Relaxed structures from a DFT study of the gas-phase protolysis SiCl4 + N2H4 → SiCl3NHNH2 + HCl

They can include metastable forms and fragments. Learned potentials proposed many of the starting structures.

A free molecule (3 Cl, 3 H, 2 N and 1 Si atoms, singlet), relaxed in ωB97X-D3(BJ):
9
pbc="F F F"
N -0.522 1.486 -0.53
H -0.254 1.952 0.331
H 0.236 1.575 -1.2
N -0.778 0.12 -0.274
H -1.716 -0.162 -0.507
Si 0.387 -0.923 0.349
Cl 2.025 -1.013 -0.856
Cl 1.07 -0.278 2.155
Cl -0.448 -2.757 0.532

The reactants' complex (4 Cl, 4 H, 2 N and 1 Si atoms, singlet), relaxed in ωB97X-D3(BJ):
11
pbc="F F F"
Cl 1.368 0.009 2.172
Si 0.523 0.968 0.532
Cl 1.508 0.869 -1.299
Cl 1.208 2.881 1.028
Cl -1.499 1.456 0.593
N -0.919 -1.159 -1.102
H -0.365 -0.795 -1.874
H -1.717 -0.533 -1.022
N -0.13 -0.916 0.077
H -0.666 -1.258 0.873
H 0.688 -1.522 0.021
